Relaxed point defects in Zr2TeS3 (P-3m1)

Each is one defect in a periodic cell, named by the atoms that it adds and removes. Nearby atoms may have rearranged, and its site needn't be the most stable one. Unless it was free, the lattice is the bulk crystal's, which may come from another functional.

One S vacancy (S23Te8Zr16, charge +2), relaxed in r2SCAN+rVV10:
47
Lattice="7.4786 0 -6.2963 7.4786 0 6.2963 0 -12.9534 0" pbc="T T T"
S 7.438 -10.784 -4.954
Te 7.463 -4.467 -4.413
Te 7.477 -8.605 -1.936
Te 3.731 -2.17 -1.88
Te 11.202 -2.167 -1.87
S 13.089 -12.026 -1.492
S 1.987 -5.329 -1.494
S 9.225 -5.306 -1.471
S 1.882 -11.906 -1.398
S 5.6 -11.872 -1.406
S 9.371 -11.877 -1.374
S 3.754 -8.631 -1.411
S 5.603 -5.37 -1.388
S 7.469 -2.153 -1.379
S 11.305 -8.588 -1.33
S 13.083 -5.492 -1.324
Zr 13.111 -10.01 -0.225
Zr 10.96 -6.335 -0.189
Zr 1.859 -9.724 -0.053
Zr 3.754 -12.925 0.024
Zr 7.465 -12.915 0.013
Zr 5.613 -9.725 -0.023
Zr 9.365 -9.703 -0.02
Zr 3.808 -6.49 0.038
Zr 7.397 -6.478 0.036
Zr 13.08 -3.279 0.027
Zr 5.603 -3.203 0.047
Zr 0.043 -0.085 0.033
Zr 1.91 -3.184 0.073
Zr 9.28 -3.173 0.078
Zr 11.177 -0.071 0.066
S 1.826 -7.541 1.338
S 7.497 -10.751 1.402
S 5.609 -7.577 1.443
S 9.353 -7.51 1.367
S 11.175 -4.381 1.394
S 3.744 -4.319 1.44
S 5.607 -1.052 1.436
S 13.086 -1.128 1.427
S 1.879 -1.087 1.467
S 9.336 -1.055 1.474
Te 3.719 -10.757 1.906
Te 11.315 -10.717 1.868
Te 7.451 -4.318 1.959
Te 7.459 -8.629 4.351
S 7.48 -2.202 4.925
Zr 7.734 -6.362 6.069

One Te vacancy (S24Te7Zr16, charge +2), loosely relaxed in r2SCAN+rVV10:
47
Lattice="7.4786 0 -6.2963 7.4786 0 6.2963 0 -12.9534 0" pbc="T T T"
Zr 7.48 -6.475 -6.287
S 7.48 -10.785 -4.917
Te 7.47 -4.299 -4.403
Te 3.744 -2.162 -1.979
Te 11.221 -2.161 -1.991
S 7.475 -2.111 -1.458
S 1.857 -11.866 -1.45
S 13.092 -11.871 -1.444
S 5.611 -11.754 -1.365
S 9.351 -11.759 -1.358
S 3.817 -8.703 -1.357
S 11.138 -8.699 -1.352
S 1.877 -5.42 -1.431
S 5.685 -5.445 -1.387
S 9.272 -5.448 -1.381
S 13.078 -5.423 -1.424
Zr 5.583 -3.19 -0.082
Zr 9.375 -3.191 -0.095
Zr 11.261 -0.05 -0.068
Zr 3.693 -0.031 -0.084
Zr 7.479 -12.936 -0.02
Zr 1.834 -9.699 -0.044
Zr 13.119 -9.706 -0.047
Zr 3.746 -6.48 -0.01
Zr 11.212 -6.48 0.013
Zr 1.861 -3.274 -0.038
Zr 13.093 -3.27 -0.045
Zr 5.445 -9.817 0.238
Zr 9.514 -9.817 0.236
Zr 7.473 -6.27 0.185
S 5.589 -1.096 1.344
S 9.362 -1.101 1.349
S 7.479 -10.767 1.425
S 1.861 -7.571 1.39
S 5.654 -7.575 1.382
S 9.293 -7.576 1.386
S 13.102 -7.574 1.393
S 3.75 -4.307 1.357
S 11.21 -4.304 1.359
S 1.887 -1.083 1.353
S 13.075 -1.085 1.362
Te 7.48 -4.211 1.937
Te 3.642 -10.862 1.976
Te 11.306 -10.867 1.972
Te 7.476 -8.627 4.368
S 7.476 -2.181 4.857
Zr 7.477 -0.013 6.253

One Zr vacancy (S24Te8Zr15, charge -4), relaxed in r2SCAN+rVV10:
47
Lattice="7.4786 0 -6.2963 7.4786 0 6.2963 0 -12.9534 0" pbc="T T T"
S 7.474 -10.776 -4.886
S 9.184 -1.113 -4.828
Te 7.457 -4.337 -4.391
Te 7.502 -8.613 -1.921
Te 11.219 -2.158 -1.923
Te 3.742 -2.053 -1.805
S 5.781 -11.839 -1.477
S 9.391 -11.854 -1.39
S 13.049 -11.851 -1.391
S 3.739 -8.648 -1.421
S 11.218 -8.633 -1.405
S 1.876 -5.381 -1.384
S 5.61 -5.385 -1.383
S 9.349 -5.385 -1.39
S 13.089 -5.383 -1.391
S 7.487 -2.181 -1.412
Zr 0.093 -12.95 -0.005
Zr 1.913 -9.862 -0.044
Zr 5.569 -9.866 -0.048
Zr 9.33 -9.725 -0.024
Zr 13.108 -9.724 -0.019
Zr 0.067 -6.479 -0.009
Zr 3.741 -6.475 -0.003
Zr 7.416 -6.481 0.004
Zr 11.22 -6.476 -0.002
Zr 9.34 -3.225 0.013
Zr 13.1 -3.223 0.018
Zr 1.921 -3.085 0.039
Zr 5.561 -3.091 0.035
Zr 7.387 -0.003 0.002
Zr 11.22 -0.005 -0.005
S 7.488 -10.777 1.41
S 1.875 -7.569 1.378
S 5.604 -7.572 1.379
S 9.352 -7.568 1.39
S 13.089 -7.566 1.388
S 3.743 -4.31 1.419
S 11.221 -4.322 1.405
S 9.39 -1.1 1.388
S 13.05 -1.097 1.389
S 5.78 -1.121 1.474
Te 3.742 -10.896 1.79
Te 11.221 -10.797 1.903
Te 7.51 -4.335 1.907
Te 7.452 -8.615 4.374
S 9.176 -11.832 4.813
S 7.472 -2.18 4.885

One Zr vacancy (S24Te8Zr15, charge -3, atomic moments summing to 0.6 μB), relaxed in r2SCAN+rVV10:
47
Lattice="7.4786 0 -6.2963 7.4786 0 6.2963 0 -12.9534 0" pbc="T T T"
S 7.485 -10.769 -4.915
S 9.215 -1.082 -4.808
Te 7.451 -4.354 -4.36
Te 7.511 -8.598 -1.945
Te 11.217 -2.169 -1.898
Te 3.74 -2.033 -1.782
S 5.746 -11.871 -1.495
S 3.739 -8.642 -1.45
S 9.379 -11.866 -1.399
S 13.061 -11.866 -1.401
S 11.218 -8.633 -1.426
S 9.345 -5.379 -1.381
S 13.093 -5.379 -1.384
S 1.883 -5.347 -1.363
S 5.6 -5.35 -1.363
S 7.476 -2.184 -1.387
Zr 1.895 -9.871 -0.12
Zr 5.587 -9.871 -0.124
Zr 0.073 -12.952 -0.005
Zr 9.331 -9.721 -0.036
Zr 13.107 -9.722 -0.037
Zr 0.07 -6.478 -0.006
Zr 3.741 -6.476 -0.004
Zr 7.413 -6.476 0
Zr 11.22 -6.476 -0.003
Zr 9.334 -3.23 0.031
Zr 13.106 -3.231 0.029
Zr 7.409 -0.001 -0.001
Zr 11.22 -0.001 -0.003
Zr 1.897 -3.082 0.116
Zr 5.585 -3.082 0.113
S 7.477 -10.77 1.382
S 1.883 -7.603 1.356
S 5.598 -7.606 1.356
S 9.347 -7.573 1.379
S 13.094 -7.573 1.376
S 3.743 -4.312 1.444
S 11.222 -4.32 1.421
S 9.378 -1.087 1.395
S 13.061 -1.086 1.394
S 5.747 -1.086 1.492
Te 3.743 -10.917 1.774
Te 11.222 -10.784 1.889
Te 7.514 -4.353 1.938
Te 7.447 -8.598 4.35
S 9.213 -11.867 4.797
S 7.484 -2.184 4.909

One interstitial S atom (S25Te8Zr16, charge -2), loosely relaxed in r2SCAN+rVV10:
49
Lattice="7.4786 0 -6.2963 7.4786 0 6.2963 0 -12.9534 0" pbc="T T T"
Zr 7.479 -12.92 -6.263
Zr 7.482 -6.468 -6.244
S 7.483 -10.818 -4.796
Te 7.471 -4.255 -4.454
Te 3.723 -2.123 -2.005
Te 11.237 -2.118 -2.014
Te 7.481 -8.652 -1.819
S 7.476 -2.277 -1.565
S 5.685 -5.468 -1.47
S 9.278 -5.465 -1.474
S 1.858 -11.813 -1.356
S 5.574 -11.774 -1.405
S 9.386 -11.777 -1.406
S 13.099 -11.818 -1.354
S 3.761 -8.756 -1.344
S 11.195 -8.761 -1.347
Zr 3.703 -6.461 -0.293
Zr 11.261 -6.466 -0.299
Zr 7.48 -0.038 -0.281
Zr 5.603 -3.293 -0.141
Zr 9.362 -3.295 -0.146
Zr 1.861 -3.216 -0.1
Zr 13.093 -3.214 -0.106
Zr 3.768 -12.942 -0.05
Zr 11.19 -12.947 -0.044
Zr 1.897 -9.702 0.137
Zr 13.062 -9.705 0.136
Zr 5.7 -9.663 0.286
Zr 9.253 -9.662 0.282
Zr 7.478 -6.601 0.276
S 3.713 -4.28 1.241
S 11.25 -4.282 1.239
S 5.597 -1.156 1.239
S 9.358 -1.153 1.241
S 1.875 -7.492 1.378
S 13.079 -7.488 1.371
S 5.2 -7.289 1.435
S 9.757 -7.288 1.428
S 1.891 -1.101 1.357
S 13.071 -1.101 1.357
S 7.481 -11.312 1.462
S 7.478 -8.647 1.687
Te 7.483 -4.221 1.855
Te 3.735 -10.867 1.99
Te 11.215 -10.864 1.988
Te 7.48 -8.681 4.603
S 5.734 -5.337 4.787
S 9.235 -5.337 4.791
S 7.476 -2.061 4.828

One interstitial Te atom (S24Te9Zr16, charge -2), loosely relaxed in r2SCAN+rVV10:
49
Lattice="7.4786 0 -6.2963 7.4786 0 6.2963 0 -12.9534 0" pbc="T T T"
Zr 7.478 -6.559 -6.283
Zr 7.487 -0.028 -6.037
S 7.479 -10.77 -4.764
Te 7.477 -4.42 -4.288
Te 7.477 -8.541 -2.02
Te 3.592 -2.17 -1.936
Te 11.343 -2.177 -1.918
S 5.556 -11.862 -1.507
S 9.405 -11.867 -1.51
S 5.579 -5.415 -1.453
S 7.473 -2.166 -1.533
S 3.678 -8.635 -1.422
S 11.286 -8.63 -1.429
S 1.84 -5.392 -1.36
S 9.378 -5.404 -1.448
S 13.12 -5.385 -1.355
S 13.141 -11.893 -1.274
S 1.856 -11.866 -1.248
Zr 7.467 -12.931 -0.193
Zr 9.329 -9.683 -0.15
Zr 5.632 -9.684 -0.136
Zr 5.566 -3.198 -0.121
Zr 9.366 -3.197 -0.113
Zr 3.737 -6.479 -0.009
Zr 11.217 -6.479 -0.01
Zr 7.475 -6.398 -0.023
Zr 3.738 -0.002 -0.005
Zr 11.219 -0.001 -0.014
Zr 1.912 -9.766 0.102
Zr 13.061 -9.77 0.088
Zr 1.844 -3.275 0.124
Zr 13.105 -3.274 0.138
S 7.487 -10.674 1.192
S 5.589 -1.12 1.249
S 5.632 -7.564 1.346
S 9.318 -7.57 1.339
S 9.335 -1.093 1.264
S 1.897 -7.55 1.436
S 13.054 -7.562 1.428
S 3.796 -4.329 1.407
S 11.149 -4.33 1.409
S 1.935 -1.107 1.517
S 13.009 -1.099 1.516
Te 3.878 -10.787 1.925
Te 11.095 -10.786 1.905
Te 7.475 -4.258 1.851
Te 7.501 -0.026 3.11
Te 7.482 -8.7 4.436
S 7.47 -2.242 5.112

One interstitial Zr atom (S24Te8Zr17, charge +4), loosely relaxed in r2SCAN+rVV10:
49
Lattice="7.4786 0 -6.2963 7.4786 0 6.2963 0 -12.9534 0" pbc="T T T"
Zr 7.478 -12.944 -5.982
S 7.479 -10.734 -4.85
Te 7.478 -4.283 -4.434
Te 7.478 -8.676 -1.869
Te 3.796 -2.149 -1.898
Te 11.154 -2.148 -1.895
S 1.765 -11.941 -1.464
S 13.192 -11.94 -1.46
S 7.475 -2.223 -1.454
S 5.552 -11.842 -1.432
S 9.402 -11.843 -1.437
S 3.736 -8.663 -1.403
S 11.215 -8.659 -1.404
S 1.89 -5.379 -1.447
S 5.635 -5.42 -1.4
S 9.319 -5.419 -1.399
S 13.069 -5.379 -1.447
Zr 7.477 -0.013 -0.323
Zr 5.55 -9.681 0.024
Zr 9.405 -9.687 0.022
Zr 1.835 -9.618 0.002
Zr 13.117 -9.619 -0.004
Zr 3.737 -6.479 -0.005
Zr 7.479 -6.539 0.046
Zr 11.218 -6.479 -0.005
Zr 1.928 -3.283 -0.031
Zr 5.643 -3.348 -0.011
Zr 9.313 -3.346 -0.006
Zr 13.032 -3.28 -0.031
Zr 3.741 -0.005 -0.002
Zr 11.216 -0.002 -0.004
S 5.587 -7.581 1.434
S 9.365 -7.582 1.434
S 1.84 -7.542 1.387
S 13.116 -7.544 1.385
S 3.741 -4.299 1.397
S 11.217 -4.3 1.395
S 1.924 -1.12 1.421
S 13.031 -1.118 1.424
S 9.241 -1.023 1.448
S 7.484 -10.938 1.482
S 5.714 -1.021 1.453
Te 3.679 -10.812 1.89
Te 11.281 -10.812 1.891
Te 7.478 -4.342 1.948
Zr 7.48 -0.003 3.145
Te 7.478 -8.62 4.345
S 7.473 -2.022 4.809
Zr 7.477 -6.419 6.24

S in place of one Zr atom (S25Te8Zr15, charge -2), relaxed in r2SCAN+rVV10:
48
Lattice="7.4786 0 -6.2963 7.4786 0 6.2963 0 -12.9534 0" pbc="T T T"
S 7.431 -10.814 -5.012
S 8.942 -1.023 -4.821
Te 7.402 -4.36 -4.363
Te 7.484 -8.627 -1.958
Te 11.201 -2.13 -1.938
Te 3.687 -1.884 -1.676
S 12.954 -11.77 -1.528
S 3.741 -8.648 -1.451
S 5.75 -11.891 -1.438
S 9.375 -11.85 -1.421
S 11.197 -8.589 -1.446
S 9.361 -5.372 -1.425
S 13.094 -5.368 -1.421
S 7.414 -2.207 -1.353
S 1.916 -5.314 -1.338
S 5.591 -5.29 -1.326
Zr 5.567 -9.871 -0.054
Zr 1.892 -9.84 -0.078
Zr 13.081 -9.659 -0.068
Zr 7.42 -6.496 -0.059
Zr 13.146 -3.213 -0.066
Zr 7.448 -12.925 -0.014
Zr 11.176 -12.928 0.004
Zr 9.336 -9.692 -0.046
Zr 0.068 -6.487 -0.037
Zr 3.763 -6.545 -0.002
Zr 11.221 -6.455 -0.017
Zr 9.356 -3.246 -0.023
Zr 1.967 -3.243 0.232
Zr 5.658 -3.134 0.283
S 3.399 -1.068 0.674
S 13.104 -1.046 1.295
S 7.495 -10.761 1.389
S 1.85 -7.583 1.36
S 5.639 -7.586 1.358
S 9.349 -7.552 1.361
S 13.098 -7.548 1.365
S 11.241 -4.271 1.392
S 9.442 -1.109 1.38
S 3.772 -4.438 1.533
S 6.064 -1.169 1.682
Te 3.703 -10.785 1.82
Te 11.231 -10.753 1.877
Te 7.595 -4.409 1.947
Te 7.46 -8.574 4.326
S 9.212 -11.834 4.742
S 7.561 -2.235 4.882
Zr 7.377 -12.847 5.956

S in place of one Zr atom (S25Te8Zr15, charge -1, atomic moments summing to 0.6 μB), loosely relaxed in r2SCAN+rVV10:
48
Lattice="7.4786 0 -6.2963 7.4786 0 6.2963 0 -12.9534 0" pbc="T T T"
S 7.445 -10.786 -5.056
S 8.832 -1.008 -4.733
Te 7.385 -4.388 -4.34
Te 7.506 -8.608 -2.009
Te 11.205 -2.146 -1.951
S 12.963 -11.789 -1.546
S 3.751 -8.632 -1.49
S 11.198 -8.614 -1.496
Te 3.696 -1.725 -1.47
S 5.732 -11.902 -1.429
S 9.359 -11.875 -1.422
S 9.356 -5.372 -1.441
S 13.113 -5.365 -1.432
S 1.92 -5.261 -1.297
S 5.597 -5.282 -1.319
S 7.423 -2.206 -1.336
Zr 1.837 -9.818 -0.223
Zr 5.627 -9.845 -0.168
Zr 9.338 -9.707 -0.072
Zr 13.081 -9.668 -0.103
Zr 7.44 -6.507 -0.06
Zr 11.227 -6.453 -0.058
Zr 13.136 -3.217 -0.061
Zr 7.457 -12.943 0.043
Zr 11.174 -12.946 -0.014
Zr 0.064 -6.488 -0.032
Zr 3.766 -6.522 -0.001
Zr 9.372 -3.256 -0.021
Zr 1.944 -3.226 0.305
Zr 5.704 -3.169 0.291
S 3.332 -1.012 0.92
S 1.867 -7.642 1.327
S 5.633 -7.63 1.332
S 9.367 -7.568 1.331
S 13.092 -7.559 1.334
S 13.089 -1.049 1.305
S 7.488 -10.74 1.371
S 11.246 -4.297 1.378
S 9.455 -1.113 1.398
S 3.789 -4.439 1.55
S 6.049 -1.181 1.693
Te 3.701 -10.796 1.795
Te 11.24 -10.747 1.841
Te 7.621 -4.44 1.959
Te 7.448 -8.543 4.273
S 9.231 -11.855 4.731
S 7.575 -2.243 4.913
Zr 7.36 -12.862 5.972

Zr in place of one S atom (S23Te8Zr17, charge +2), loosely relaxed in r2SCAN+rVV10:
48
Lattice="7.4786 0 -6.2963 7.4786 0 6.2963 0 -12.9534 0" pbc="T T T"
Zr 7.504 -0.091 -6.25
S 7.469 -10.713 -5.036
Te 7.452 -4.571 -4.23
Zr 5.045 -6.737 -3.258
Te 7.385 -8.444 -2.191
Te 3.723 -2.242 -1.795
S 3.762 -8.439 -1.686
Te 11.229 -2.293 -1.746
S 13.077 -12.052 -1.488
S 1.859 -11.943 -1.461
S 5.619 -11.905 -1.491
S 11.267 -8.659 -1.514
S 9.388 -11.956 -1.442
S 1.872 -5.32 -1.388
S 13.119 -5.402 -1.336
S 9.306 -5.304 -1.311
S 5.618 -5.226 -1.335
S 7.529 -2.248 -1.24
Zr 13.113 -9.956 -0.292
Zr 9.355 -9.76 -0.183
Zr 1.83 -9.719 -0.184
Zr 5.625 -9.707 -0.196
Zr 11.154 -6.516 -0.174
Zr 3.747 -12.91 -0.042
Zr 3.746 -6.418 0.027
Zr 7.481 -0.023 -0.02
Zr 7.493 -6.473 0.069
Zr 11.191 -0.124 0.085
Zr 9.352 -3.291 0.238
Zr 13.099 -3.315 0.198
Zr 1.887 -3.232 0.187
Zr 5.611 -3.145 0.215
S 7.465 -10.682 1.232
S 9.356 -7.653 1.29
S 1.869 -7.623 1.306
S 5.57 -7.603 1.31
S 3.725 -4.337 1.546
S 13.091 -1.093 1.502
S 1.894 -1.04 1.473
S 5.596 -0.971 1.477
S 9.313 -1.028 1.513
S 11.334 -4.668 1.675
Te 3.74 -10.682 1.759
Te 11.26 -10.667 1.764
Te 7.45 -4.405 2.07
Te 7.451 -8.587 4.238
S 7.459 -2.274 5.045
Zr 7.594 -6.459 6.178

Zr in place of one S atom (S23Te8Zr17, charge +4), loosely relaxed in r2SCAN+rVV10:
48
Lattice="7.4786 0 -6.2963 7.4786 0 6.2963 0 -12.9534 0" pbc="T T T"
Zr 7.498 -0.102 -6.25
S 7.454 -10.728 -5.054
Te 7.454 -4.606 -4.254
Zr 5.037 -6.777 -3.176
Te 7.349 -8.442 -2.205
Te 3.747 -2.249 -1.804
Te 11.228 -2.29 -1.736
S 11.277 -8.643 -1.557
S 3.756 -8.385 -1.631
S 13.075 -12.061 -1.498
S 1.849 -11.968 -1.474
S 5.606 -11.909 -1.479
S 9.398 -11.944 -1.452
S 13.125 -5.395 -1.364
S 9.271 -5.28 -1.366
S 1.929 -5.319 -1.333
S 5.536 -5.271 -1.324
S 7.499 -2.233 -1.262
Zr 13.099 -9.954 -0.326
Zr 11.131 -6.475 -0.276
Zr 1.815 -9.785 -0.187
Zr 5.614 -9.727 -0.18
Zr 9.4 -9.748 -0.197
Zr 3.728 -12.933 -0.043
Zr 7.497 -12.926 -0.037
Zr 7.498 -6.445 0.068
Zr 11.201 -0.102 0.079
Zr 3.72 -6.431 0.245
Zr 13.085 -3.312 0.2
Zr 1.892 -3.213 0.196
Zr 9.306 -3.229 0.208
Zr 5.608 -3.095 0.228
S 7.489 -10.67 1.223
S 1.832 -7.67 1.313
S 9.395 -7.618 1.267
S 5.626 -7.622 1.35
S 13.081 -1.102 1.495
S 1.89 -1.035 1.489
S 5.611 -0.962 1.472
S 9.33 -1.02 1.504
S 11.34 -4.727 1.648
S 3.775 -4.32 1.591
Te 3.729 -10.701 1.751
Te 11.278 -10.653 1.765
Te 7.471 -4.395 2.054
Te 7.466 -8.606 4.239
S 7.47 -2.3 5.059
Zr 7.607 -6.48 6.127

Zr in place of one S atom (S23Te8Zr17, charge +6), loosely relaxed in r2SCAN+rVV10:
48
Lattice="7.4786 0 -6.2963 7.4786 0 6.2963 0 -12.9534 0" pbc="T T T"
Zr 7.492 -0.132 -6.254
S 7.398 -10.744 -5.098
Te 7.521 -4.674 -4.297
Zr 5.136 -6.787 -2.934
Te 7.392 -8.437 -2.165
Te 3.749 -2.251 -1.77
Te 11.235 -2.312 -1.732
S 13.076 -12.184 -1.57
S 11.287 -8.626 -1.57
S 3.763 -8.372 -1.592
S 1.838 -11.986 -1.492
S 9.4 -11.937 -1.46
S 5.58 -11.848 -1.492
S 13.101 -5.455 -1.364
S 2.087 -5.302 -1.399
S 9.198 -5.262 -1.394
S 7.386 -2.166 -1.325
S 5.554 -5.22 -1.205
Zr 13.102 -10.075 -0.471
Zr 11.014 -6.443 -0.358
Zr 1.764 -9.809 -0.201
Zr 9.431 -9.762 -0.204
Zr 7.467 -12.833 -0.05
Zr 5.608 -9.71 -0.142
Zr 3.714 -12.881 -0.046
Zr 9.13 -3.1 0.059
Zr 11.194 -0.139 0.093
Zr 7.477 -6.436 0.162
Zr 13.109 -3.364 0.223
Zr 1.88 -3.187 0.227
Zr 3.73 -6.423 0.35
Zr 5.55 -2.998 0.331
S 7.497 -10.645 1.235
S 9.374 -7.621 1.243
S 1.779 -7.658 1.263
S 5.637 -7.628 1.423
S 13.073 -1.153 1.501
S 1.884 -1.035 1.501
S 9.297 -1.023 1.475
S 5.599 -0.872 1.512
S 3.782 -4.294 1.642
Te 11.348 -10.625 1.732
S 11.552 -5.053 1.709
Te 3.689 -10.687 1.764
Te 7.515 -4.327 2.059
Te 7.481 -8.63 4.18
S 7.463 -2.345 5.068
Zr 7.741 -6.404 5.945

Zr in place of one S atom (S23Te8Zr17, charge +3, atomic moments summing to 0.6 μB), loosely relaxed in r2SCAN+rVV10:
48
Lattice="7.4786 0 -6.2963 7.4786 0 6.2963 0 -12.9534 0" pbc="T T T"
Zr 7.504 -0.091 -6.264
S 7.468 -10.729 -5.045
Te 7.445 -4.593 -4.228
Zr 5.056 -6.764 -3.28
Te 7.373 -8.457 -2.178
Te 3.731 -2.242 -1.794
S 3.778 -8.421 -1.651
Te 11.224 -2.282 -1.741
S 1.858 -11.952 -1.467
S 13.079 -12.039 -1.495
S 5.611 -11.917 -1.47
S 11.276 -8.633 -1.523
S 9.391 -11.94 -1.443
S 13.105 -5.393 -1.363
S 1.883 -5.323 -1.357
S 5.576 -5.265 -1.344
S 9.299 -5.294 -1.342
S 7.511 -2.244 -1.26
Zr 13.1 -9.939 -0.297
Zr 1.837 -9.759 -0.172
Zr 5.612 -9.72 -0.175
Zr 9.379 -9.743 -0.181
Zr 11.15 -6.489 -0.185
Zr 3.734 -12.931 -0.035
Zr 7.49 -12.943 -0.029
Zr 7.491 -6.458 0.062
Zr 3.727 -6.426 0.119
Zr 11.202 -0.098 0.075
Zr 9.32 -3.257 0.212
Zr 13.094 -3.313 0.189
Zr 1.877 -3.233 0.189
Zr 5.607 -3.138 0.207
S 7.483 -10.69 1.242
S 1.856 -7.646 1.302
S 5.594 -7.605 1.33
S 9.369 -7.629 1.304
S 13.085 -1.092 1.483
S 1.885 -1.041 1.474
S 5.606 -0.981 1.463
S 9.345 -1.025 1.497
S 3.757 -4.334 1.56
S 11.332 -4.657 1.657
Te 3.738 -10.694 1.767
Te 11.275 -10.659 1.776
Te 7.46 -4.404 2.056
Te 7.471 -8.603 4.254
S 7.464 -2.286 5.041
Zr 7.57 -6.487 6.164

Zr in place of one S atom (S23Te8Zr17, charge +5, atomic moments summing to 0.5 μB), loosely relaxed in r2SCAN+rVV10:
48
Lattice="7.4786 0 -6.2963 7.4786 0 6.2963 0 -12.9534 0" pbc="T T T"
Zr 7.494 -0.113 -6.247
S 7.43 -10.736 -5.063
Te 7.504 -4.623 -4.282
Zr 5.07 -6.793 -3.074
Te 7.37 -8.443 -2.174
Te 3.741 -2.244 -1.786
Te 11.246 -2.303 -1.732
S 3.757 -8.388 -1.61
S 13.084 -12.11 -1.537
S 1.837 -11.975 -1.478
S 5.594 -11.886 -1.493
S 9.394 -11.938 -1.459
S 11.291 -8.622 -1.55
S 1.994 -5.324 -1.362
S 9.247 -5.277 -1.398
S 13.108 -5.422 -1.346
S 5.553 -5.256 -1.282
S 7.437 -2.194 -1.324
Zr 13.091 -10.016 -0.376
Zr 11.066 -6.445 -0.296
Zr 1.802 -9.798 -0.178
Zr 9.42 -9.752 -0.206
Zr 5.598 -9.727 -0.162
Zr 3.72 -12.893 -0.042
Zr 7.477 -12.874 -0.048
Zr 7.482 -6.443 0.103
Zr 9.186 -3.143 0.092
Zr 11.204 -0.108 0.08
Zr 13.094 -3.338 0.225
Zr 1.887 -3.201 0.204
Zr 3.735 -6.436 0.284
Zr 5.574 -3.066 0.258
S 7.494 -10.662 1.228
S 1.82 -7.663 1.305
S 9.384 -7.617 1.266
S 5.642 -7.631 1.385
S 13.072 -1.125 1.503
S 1.892 -1.041 1.489
S 9.318 -1.027 1.474
S 5.6 -0.931 1.475
S 3.786 -4.311 1.605
S 11.451 -4.875 1.705
Te 3.715 -10.693 1.774
Te 11.296 -10.643 1.764
Te 7.5 -4.363 2.025
Te 7.479 -8.622 4.237
S 7.466 -2.321 5.071
Zr 7.671 -6.448 6.064

Zr in place of one Te atom (S24Te7Zr17, charge +2, atomic moments summing to 1.3 μB), loosely relaxed in r2SCAN+rVV10:
48
Lattice="7.4786 0 -6.2963 7.4786 0 6.2963 0 -12.9534 0" pbc="T T T"
S 7.475 -10.965 -4.79
Te 7.479 -4.311 -4.387
Zr 7.477 -8.713 -3.799
Te 3.744 -2.164 -1.998
Te 11.201 -2.165 -1.995
S 1.85 -11.846 -1.443
S 13.102 -11.844 -1.442
S 1.878 -5.44 -1.398
S 13.069 -5.444 -1.399
S 7.473 -2.098 -1.443
S 5.618 -11.713 -1.345
S 9.335 -11.716 -1.345
S 3.797 -8.676 -1.328
S 11.15 -8.664 -1.322
S 5.706 -5.473 -1.347
S 9.251 -5.482 -1.349
Zr 5.581 -3.17 -0.069
Zr 9.362 -3.177 -0.076
Zr 3.663 -0.028 -0.09
Zr 11.285 -0.03 -0.086
Zr 7.473 -12.919 0.008
Zr 1.753 -9.682 0
Zr 13.19 -9.682 -0.001
Zr 3.762 -6.473 0.002
Zr 11.191 -6.466 0.021
Zr 14.951 -6.55 0.002
Zr 1.866 -3.29 -0.024
Zr 13.087 -3.292 -0.028
Zr 5.401 -9.793 0.282
Zr 9.548 -9.794 0.275
Zr 7.476 -6.253 0.287
S 1.877 -1.089 1.346
S 9.372 -1.079 1.345
S 13.071 -1.089 1.347
S 7.476 -10.727 1.423
S 5.646 -7.562 1.44
S 9.299 -7.569 1.447
S 3.762 -4.292 1.368
S 11.191 -4.285 1.372
S 5.582 -1.075 1.351
S 1.931 -7.505 1.539
S 13.018 -7.503 1.549
Te 3.618 -10.887 2.014
Te 11.333 -10.885 2.011
Te 7.482 -4.153 1.996
Te 7.473 -8.635 4.312
S 7.475 -2.208 4.864
Zr 7.472 -0.046 6.21

Zr in place of one Te atom (S24Te7Zr17, charge +4), loosely relaxed in r2SCAN+rVV10:
48
Lattice="7.4786 0 -6.2963 7.4786 0 6.2963 0 -12.9534 0" pbc="T T T"
S 7.481 -10.702 -4.729
S 5.67 -7.602 -4.705
S 9.272 -7.602 -4.705
Te 7.479 -4.3 -4.355
Zr 7.474 -8.647 -3.435
Te 3.73 -2.181 -1.956
Te 11.222 -2.179 -1.958
S 7.475 -2.141 -1.455
S 13.127 -11.85 -1.38
S 1.823 -11.848 -1.382
S 9.331 -11.756 -1.415
S 5.633 -11.746 -1.417
S 5.694 -5.477 -1.387
S 9.273 -5.48 -1.374
S 3.792 -8.627 -1.319
S 11.162 -8.618 -1.313
S 13.049 -5.452 -1.325
S 1.898 -5.441 -1.326
Zr 1.913 -9.739 -0.078
Zr 13.04 -9.741 -0.085
Zr 3.753 -0.024 -0.067
Zr 7.476 -12.94 -0.034
Zr 3.885 -6.405 0.016
Zr 11.077 -6.403 0.047
Zr 5.628 -3.176 -0.035
Zr 9.328 -3.18 -0.041
Zr 13.038 -3.249 0.048
Zr 11.203 -0.033 -0.048
Zr 5.611 -9.745 0.15
Zr 9.344 -9.749 0.137
Zr 1.922 -3.248 0.061
Zr 7.481 -6.431 0.206
S 3.79 -4.307 1.427
S 11.17 -4.295 1.433
S 1.881 -1.061 1.395
S 5.6 -1.064 1.368
S 9.353 -1.067 1.371
S 13.08 -1.062 1.397
S 7.481 -10.818 1.474
S 5.611 -7.556 1.487
S 9.336 -7.567 1.495
Te 3.734 -10.838 1.923
Te 11.224 -10.836 1.928
Te 7.481 -4.243 1.952
Te 7.478 -8.62 4.41
S 7.478 -2.219 4.899
Zr 7.478 -0.175 6.238
Zr 7.476 -6.403 6.263
